Relaxed point defects in Si3N4 (P31c)

Each is one defect in a periodic cell, named by the atoms that it adds and removes. Nearby atoms may have rearranged, and its site needn't be the most stable one. Unless it was free, the lattice is the bulk crystal's, which may come from another functional.

One interstitial He atom (HeN48Si36), relaxed in r2SCAN with the lattice free:
85
Lattice="7.755 0 5.6216 -3.8775 6.716 5.6216 -3.8775 -6.716 5.6216" pbc="T T T"
N -1.675 2.325 2.428
Si 0.319 -1.693 2.534
N 0.002 0.008 2.538
Si -1.626 0.589 2.536
Si 1.318 1.13 2.532
Si -2.297 -2.881 3.704
Si 3.659 -0.548 3.7
Si -1.346 3.452 3.706
N -2.667 -4.568 3.92
N 1.253 -2.103 3.92
N -2.45 -0.011 3.921
N 5.305 -0.017 3.915
N 1.209 2.15 3.915
N -2.627 4.611 3.921
N -1.682 -2.304 5.235
N 2.856 -0.29 5.235
N -1.154 2.632 5.238
Si -3.561 -5.003 5.345
Si 1.323 -1.111 5.345
Si -1.625 -0.568 5.345
Si 6.127 -0.569 5.344
N 0.006 0.012 5.349
Si 0.32 1.714 5.344
Si -2.557 5.604 5.345
N 0.005 -4.467 6.22
N -3.873 2.249 6.2
N 3.882 2.249 6.244
Si 1.581 -3.815 6.516
Si -1.348 -3.428 6.516
Si -4.094 0.562 6.514
Si 3.66 0.559 6.522
Si -2.301 2.901 6.514
Si 2.53 3.286 6.522
N -2.627 -4.591 6.73
N 1.213 -2.126 6.73
N -2.45 0.035 6.73
N 5.305 0.032 6.732
N 1.251 2.125 6.732
N -2.667 4.588 6.73
N -1.035 -6.419 8.04
N 2.215 -4.391 8.04
N -1.166 -2.591 8.04
N -4.899 0.319 8.048
N -1.688 2.325 8.048
N -5.031 4.103 8.048
N 2.849 0.308 8.05
N 2.718 4.114 8.05
Si 0.317 -1.687 8.153
N 0.004 0.013 8.16
Si -1.627 0.59 8.156
Si 1.322 1.133 8.157
N -3.877 -2.225 9.015
N 3.887 -2.227 9.015
N 0.004 4.482 9.015
Si 2.539 -3.262 9.322
Si -2.306 -2.875 9.322
Si -4.095 -0.538 9.325
Si 3.661 -0.541 9.328
Si -1.348 3.45 9.325
Si 1.577 3.836 9.328
He 0.005 -4.467 9.396
N 1.256 -2.102 9.537
N -2.45 -0.014 9.542
N 1.214 2.147 9.543
N 2.717 -4.086 10.857
N -1.681 -2.309 10.857
N -4.903 -0.293 10.856
N 2.855 -0.297 10.86
N -1.157 2.628 10.856
N 2.191 4.412 10.86
Si 1.323 -1.114 10.966
Si -1.625 -0.571 10.967
N 0.005 0.009 10.97
Si 0.319 1.711 10.967
Si 1.579 -3.814 12.144
Si -4.096 0.558 12.138
Si 2.532 3.284 12.135
N 1.213 -2.126 12.354
N -2.45 0.032 12.351
N 1.253 2.124 12.351
Si 0.319 -1.691 13.779
N 0.008 0.01 13.781
Si -1.621 0.588 13.775
Si 1.322 1.134 13.777
N 0.003 0.011 16.592
